Relaxed surfaces of Hf2TeH (P4/nmm)

Miller indices refer to the conventional cell with roughly a = 3.6 Å, c = 11.4 Å. A slab's termination, or an adsorbate's site, needn't be the most stable one. Unless it was free, the lattice is the bulk crystal's, which may come from another functional.

A (001) slab (2 H, 4 Hf and 2 Te atoms), relaxed in RPBE:
8
Lattice="3.673 0 0 0 3.673 0 0 0 23.1494" pbc="T T F"
Te 0.918 0.918 7.428
Hf 2.755 2.755 8.79
Hf 0.918 0.918 10.596
H 2.755 0.918 11.575
H 0.918 2.755 11.575
Hf 2.755 2.755 12.553
Hf 0.918 0.918 14.36
Te 2.755 2.755 15.721

A (001) slab with H added as an adsorbate (9 H, 16 Hf and 8 Te atoms), relaxed in RPBE with the first 20 atoms held:
33
Lattice="7.346 0 0 0 7.346 0 0 0 23.1494" pbc="T T F"
Te 0.918 0.918 6.178
Te 4.591 0.918 6.178
Te 0.918 4.591 6.178
Te 4.591 4.591 6.178
Hf 2.755 2.755 7.54
Hf 6.428 2.755 7.54
Hf 2.755 6.428 7.54
Hf 6.428 6.428 7.54
Hf 0.918 0.918 9.346
Hf 4.591 0.918 9.346
Hf 0.918 4.591 9.346
Hf 4.591 4.591 9.346
H 2.755 0.918 10.325
H 6.428 0.918 10.325
H 0.918 2.755 10.325
H 4.591 2.755 10.325
H 2.755 4.591 10.325
H 6.428 4.591 10.325
H 0.918 6.428 10.325
H 4.591 6.428 10.325
Hf 2.786 2.755 11.311
Hf 6.397 2.755 11.311
Hf 2.753 6.428 11.327
Hf 6.429 6.428 11.327
H 0.918 2.755 12.259
Hf 4.591 0.929 13.128
Hf 4.591 4.58 13.128
Hf 0.918 0.896 13.155
Hf 0.918 4.613 13.155
Te 2.772 6.428 14.517
Te 6.41 6.428 14.517
Te 2.763 2.755 14.566
Te 6.42 2.755 14.566

A (001) slab with S added as an adsorbate (8 H, 16 Hf, 1 S and 8 Te atoms), relaxed in RPBE with the first 20 atoms held:
33
Lattice="7.346 0 0 0 7.346 0 0 0 23.1494" pbc="T T F"
Te 0.918 0.918 6.178
Te 4.591 0.918 6.178
Te 0.918 4.591 6.178
Te 4.591 4.591 6.178
Hf 2.755 2.755 7.54
Hf 6.428 2.755 7.54
Hf 2.755 6.428 7.54
Hf 6.428 6.428 7.54
Hf 0.918 0.918 9.346
Hf 4.591 0.918 9.346
Hf 0.918 4.591 9.346
Hf 4.591 4.591 9.346
H 2.755 0.918 10.325
H 6.428 0.918 10.325
H 0.918 2.755 10.325
H 4.591 2.755 10.325
H 2.755 4.591 10.325
H 6.428 4.591 10.325
H 0.918 6.428 10.325
H 4.591 6.428 10.325
Hf 2.741 2.741 11.293
Hf 6.442 2.742 11.293
Hf 2.742 6.442 11.293
Hf 6.44 6.44 11.293
Hf 4.591 4.591 12.987
Hf 4.592 0.918 13.142
Hf 0.918 4.592 13.142
Hf 0.917 0.917 13.317
Te 2.807 2.807 14.442
Te 6.375 2.809 14.443
Te 2.809 6.375 14.443
Te 6.374 6.374 14.444
S 0.925 0.925 15.916
